Relaxed point defects in YHf3N4 (P63/mmc)

Each is one defect in a periodic cell, named by the atoms that it adds and removes. Nearby atoms may have rearranged, and its site needn't be the most stable one. Unless it was free, the lattice is the bulk crystal's, which may come from another functional.

Fe in place of one Y atom (FeHf42N56Y13, net moment 2.6 μB), relaxed in r2SCAN:
112
Lattice="6.4849 5.6161 0 1.6212 -8.4242 0 -14.5911 -8.4242 -21.4892" pbc="T T T"
Hf -11.337 -14.04 -21.473
Hf -12.971 -11.228 -21.484
Hf -9.727 -11.236 -21.483
Hf -11.34 -8.424 -21.483
Hf -8.111 -8.415 -21.472
Hf -9.725 -5.614 -21.478
Hf -8.109 -2.815 -21.472
N -11.352 -12.168 -20.18
N -8.104 -12.159 -20.179
N -12.965 -9.356 -20.182
N -9.724 -9.363 -20.18
N -6.482 -9.359 -20.178
N -11.354 -6.558 -20.18
N -8.095 -6.556 -20.179
Hf -9.703 -13.092 -18.876
Hf -11.345 -10.295 -18.863
Hf -8.087 -10.286 -18.854
Hf -9.744 -7.475 -18.878
Hf -6.481 -7.509 -18.851
Hf -8.105 -4.704 -18.876
Hf -4.878 -10.287 -18.85
N -9.718 -11.229 -17.667
N -6.477 -11.234 -17.69
N -11.349 -8.421 -17.667
N -8.102 -8.424 -17.687
N -4.857 -8.422 -17.691
N -9.722 -5.616 -17.666
N -6.48 -5.622 -17.668
Y -8.07 -12.126 -16.117
Y -9.671 -9.357 -16.117
Fe -6.485 -9.359 -16.119
Y -3.289 -9.352 -16.116
Y -8.081 -6.6 -16.116
Y -4.882 -6.599 -16.117
Y -6.509 -3.701 -16.116
N -9.722 -5.616 -14.567
N -6.478 -5.621 -14.565
N -3.233 -5.611 -14.565
N -4.864 -2.804 -14.565
N -6.478 -11.233 -14.544
N -8.104 -8.423 -14.543
N -4.857 -8.422 -14.542
Hf -8.083 -10.286 -13.382
Hf -4.877 -10.284 -13.381
Hf -6.481 -7.506 -13.381
Hf -3.218 -7.474 -13.36
Hf -8.104 -4.701 -13.355
Hf -4.859 -4.677 -13.369
Hf -3.258 -1.858 -13.355
N -6.482 -9.358 -12.055
N -3.246 -9.362 -12.052
N -4.865 -6.551 -12.051
N -1.621 -6.542 -12.052
N -6.479 -3.739 -12.053
N -3.237 -3.747 -12.052
N -1.61 -0.938 -12.053
Hf -4.852 -8.425 -10.76
Hf -1.617 -8.423 -10.755
Hf -0.001 -5.622 -10.761
Hf -1.623 -2.799 -10.762
Hf -6.484 -5.608 -10.75
Hf -3.243 -5.617 -10.749
Hf -4.858 -2.809 -10.748
N -4.867 -10.293 -9.455
N -4.861 -4.681 -9.454
N -1.616 -4.675 -9.455
N 0.004 -1.874 -9.456
N -3.241 -7.486 -9.449
N 0.001 -7.488 -9.448
N -3.242 -1.871 -9.448
Hf -3.242 -9.357 -8.129
Hf -1.619 -6.553 -8.129
Hf 1.623 -6.55 -8.131
Hf -4.865 -6.548 -8.128
Hf -3.244 -3.745 -8.128
Hf 0.001 -3.744 -8.121
Hf -1.623 -0.935 -8.128
N -1.621 -8.422 -6.943
N -3.242 -5.615 -6.943
N -0.001 -5.614 -6.946
N 3.243 -5.613 -6.944
N -1.621 -2.806 -6.946
N 1.621 -2.807 -6.946
N -0.003 0.001 -6.943
Y -0.002 -7.484 -5.372
Y -1.622 -4.676 -5.37
Y 1.622 -4.679 -5.371
Y -3.245 -1.871 -5.371
Y 0.002 -1.87 -5.369
Y 3.241 -1.87 -5.375
Y 1.62 0.936 -5.37
N -0.001 -5.614 -3.796
N 3.242 -5.614 -3.797
N -1.621 -2.805 -3.799
N 1.619 -2.807 -3.798
N 4.865 -2.808 -3.799
N -0.002 0.002 -3.797
N 3.243 0.003 -3.799
Hf 1.622 -6.55 -2.622
Hf -0.001 -3.743 -2.613
Hf 3.243 -3.74 -2.614
Hf -1.619 -0.937 -2.612
Hf 1.625 -0.933 -2.615
Hf 4.864 -0.936 -2.615
Hf 3.246 1.876 -2.613
N 1.626 -4.684 -1.286
N 4.865 -4.678 -1.296
N 0.004 -1.87 -1.295
N 3.243 -1.871 -1.288
N 6.491 -1.865 -1.288
N 1.618 0.937 -1.286
N 4.865 0.938 -1.295

Fe in place of one Hf atom (FeHf41N56Y14, net moment 3 μB), relaxed in r2SCAN:
112
Lattice="6.4849 5.6161 0 1.6212 -8.4242 0 -14.5911 -8.4242 -21.4892" pbc="T T T"
Hf -11.362 -14.078 -21.485
Hf -12.996 -11.204 -21.486
Hf -9.691 -11.226 -21.487
N -11.349 -12.168 -20.206
N -8.149 -12.197 -20.183
N -12.926 -9.382 -20.186
N -9.736 -9.36 -20.207
N -6.487 -9.31 -20.184
N -8.102 -6.562 -20.207
N -11.344 -6.546 -20.206
Hf -8.082 -10.312 -18.918
Hf -4.886 -10.309 -18.914
Hf -9.727 -7.489 -18.883
Hf -8.104 -4.656 -18.914
Hf -9.748 -13.125 -18.847
Hf -11.322 -10.307 -18.846
Hf -6.489 -7.461 -18.847
N -9.709 -11.238 -17.69
N -6.482 -11.233 -17.694
N -11.35 -8.425 -17.697
N -8.102 -8.429 -17.697
N -4.873 -8.437 -17.689
N -9.722 -5.614 -17.696
N -6.486 -5.601 -17.688
Y -8.103 -12.17 -16.134
Y -9.72 -9.36 -16.12
Y -6.485 -9.363 -16.134
Y -3.24 -9.365 -16.121
Y -8.106 -6.551 -16.121
Y -4.861 -6.554 -16.117
Y -6.481 -3.744 -16.133
N -6.482 -11.233 -14.553
N -8.103 -8.426 -14.555
N -4.86 -8.427 -14.551
N -9.724 -5.616 -14.553
N -6.485 -5.616 -14.551
N -3.24 -5.616 -14.551
N -4.863 -2.81 -14.554
Hf -4.864 -10.296 -13.365
Hf -6.486 -7.49 -13.368
Hf -3.237 -7.488 -13.369
Hf -8.105 -4.679 -13.364
Hf -4.862 -4.678 -13.368
Hf -1.618 -4.68 -13.365
Hf -3.241 -1.873 -13.367
N -6.483 -9.361 -12.041
N -3.242 -9.359 -12.041
N -4.863 -6.552 -12.043
N -1.622 -6.553 -12.041
N -6.484 -3.745 -12.042
N -3.242 -3.743 -12.041
N -1.621 -0.936 -12.041
Hf -4.864 -8.423 -10.744
Hf -1.619 -8.424 -10.745
Hf -6.484 -5.616 -10.744
Hf -3.242 -5.616 -10.745
Hf -0.001 -5.617 -10.746
Hf -4.866 -2.808 -10.744
Hf -1.621 -2.809 -10.745
N -4.864 -10.296 -9.448
N -3.243 -7.489 -9.449
N -0.001 -7.487 -9.447
N -4.863 -4.68 -9.448
N -1.622 -4.68 -9.446
N -3.243 -1.873 -9.448
N -0.001 -1.872 -9.449
Hf -3.244 -9.36 -8.122
Hf -4.867 -6.552 -8.124
Hf -1.623 -6.555 -8.121
Hf 1.62 -6.554 -8.125
Hf -3.248 -3.744 -8.121
Hf 0.001 -3.742 -8.122
Hf -1.621 -0.936 -8.124
N -1.622 -8.423 -6.935
N -3.245 -5.616 -6.938
N 0 -5.616 -6.938
N 3.239 -5.616 -6.936
N -1.625 -2.805 -6.938
N 1.618 -2.806 -6.934
N -0.003 0.001 -6.937
Y -0.004 -7.488 -5.356
Y -1.624 -4.678 -5.373
Y 1.621 -4.681 -5.368
Y -3.245 -1.867 -5.368
Y 0 -1.87 -5.356
Y 3.235 -1.872 -5.369
Y 1.618 0.938 -5.355
N 0.001 -5.631 -3.801
N 3.237 -5.618 -3.793
N -1.612 -2.796 -3.8
N 1.617 -2.803 -3.792
N 4.865 -2.807 -3.792
N -0.003 0.001 -3.795
N 3.224 0.006 -3.799
Hf 1.62 -6.576 -2.576
Hf 0.004 -3.771 -2.642
Hf 3.242 -3.743 -2.606
Hf -1.599 -0.923 -2.576
Hf 1.597 -0.921 -2.571
Hf 4.837 -0.926 -2.643
Hf 3.263 1.892 -2.642
N 1.617 -4.67 -1.283
N 4.859 -4.686 -1.283
N 0.002 -1.922 -1.306
N 3.251 -1.872 -1.282
N 6.441 -1.85 -1.303
N 4.864 0.936 -1.283
N 1.664 0.964 -1.306
Fe 0 0 0
Hf 3.206 -0.007 -0.002
Hf 6.511 -0.028 -0.003
Hf 4.877 2.846 -0.004

Fe in place of one N atom (FeHf42N55Y14), relaxed in r2SCAN:
112
Lattice="6.4849 5.6161 0 1.6212 -8.4242 0 -14.5911 -8.4242 -21.4892" pbc="T T T"
N -8.134 -12.23 -20.197
N -11.312 -12.11 -20.198
N -12.935 -9.421 -20.199
N -9.793 -9.355 -20.197
Fe -6.483 -9.36 -20.216
N -11.279 -6.55 -20.199
N -8.14 -6.492 -20.201
Hf -9.737 -13.11 -18.861
Hf -9.717 -7.495 -18.858
Hf -8.107 -4.666 -18.857
Hf -11.346 -10.296 -18.849
Hf -8.12 -10.296 -18.827
Hf -4.852 -10.305 -18.825
Hf -6.478 -7.473 -18.826
N -9.722 -5.615 -17.664
N -9.748 -11.254 -17.647
N -6.482 -11.281 -17.604
N -11.315 -8.434 -17.646
N -8.144 -8.395 -17.602
N -4.816 -8.402 -17.601
N -6.488 -5.581 -17.648
Y -8.104 -12.166 -16.094
Y -9.717 -9.368 -16.082
Y -6.483 -9.358 -16.1
Y -3.234 -9.36 -16.092
Y -4.872 -6.554 -16.082
Y -8.106 -6.549 -16.092
Y -6.476 -3.733 -16.082
N -6.483 -11.238 -14.526
N -8.106 -8.419 -14.526
N -4.855 -8.419 -14.526
N -9.724 -5.614 -14.531
N -6.485 -5.61 -14.532
N -3.242 -5.62 -14.53
N -4.855 -2.804 -14.53
Hf -4.862 -10.291 -13.35
Hf -6.484 -7.488 -13.347
Hf -3.238 -7.486 -13.347
Hf -8.105 -4.679 -13.345
Hf -4.861 -4.677 -13.349
Hf -1.616 -4.678 -13.348
Hf -3.241 -1.871 -13.345
N -6.483 -9.36 -12.032
N -3.239 -9.36 -12.025
N -4.865 -6.55 -12.024
N -1.623 -6.549 -12.024
N -6.48 -3.742 -12.024
N -3.239 -3.745 -12.024
N -1.614 -0.932 -12.024
Hf -4.862 -8.427 -10.743
Hf -1.618 -8.423 -10.738
Hf -6.483 -5.612 -10.736
Hf -3.241 -5.614 -10.74
Hf 0.003 -5.612 -10.742
Hf -4.86 -2.806 -10.737
Hf -1.618 -2.806 -10.742
N -3.241 -7.486 -9.451
N 0.001 -7.489 -9.45
N -4.86 -4.679 -9.451
N 0.002 -1.869 -9.451
N -4.862 -10.293 -9.449
N -1.621 -4.68 -9.45
N -3.239 -1.87 -9.449
Hf -3.242 -9.36 -8.13
Hf -4.863 -6.55 -8.129
Hf -1.617 -6.552 -8.128
Hf 1.623 -6.551 -8.136
Hf -3.243 -3.742 -8.128
Hf 0.002 -3.744 -8.128
Hf -1.621 -0.935 -8.126
N -1.619 -2.808 -6.952
N -1.62 -8.421 -6.95
N -3.242 -5.617 -6.95
N 0.001 -5.614 -6.947
N 3.244 -5.615 -6.948
N 1.623 -2.808 -6.949
N 0 0.002 -6.948
Y 0.005 -7.487 -5.388
Y -1.621 -4.679 -5.392
Y 1.619 -4.683 -5.389
Y -3.243 -1.87 -5.392
Y 0.003 -1.871 -5.39
Y 3.241 -1.869 -5.394
Y 1.62 0.94 -5.385
N -0.001 -5.62 -3.832
N 3.239 -5.611 -3.833
N -1.62 -2.807 -3.834
N 1.625 -2.809 -3.833
N 4.866 -2.805 -3.834
N 0.005 0.002 -3.83
N 3.244 0.002 -3.833
Hf 0.004 -3.75 -2.662
Hf -1.613 -0.93 -2.661
Hf 3.237 1.874 -2.663
Hf 1.626 -6.551 -2.608
Hf 3.237 -3.743 -2.644
Hf 1.629 -0.928 -2.642
Hf 4.868 -0.945 -2.642
N 1.622 -4.63 -1.363
N 6.445 -1.896 -1.366
N 1.668 0.914 -1.367
N 4.892 -4.659 -1.322
N 0.005 -1.905 -1.323
N 3.244 -1.871 -1.304
N 4.836 0.949 -1.322
Hf 3.279 -5.608 -0.034
Hf 1.637 -2.834 -0.001
Hf 4.884 -2.784 0.002
Hf -0.008 -0.036 -0.035
Hf 3.219 0.007 -0.002
Hf 6.462 0.024 -0.035
Hf 4.867 2.811 -0.01
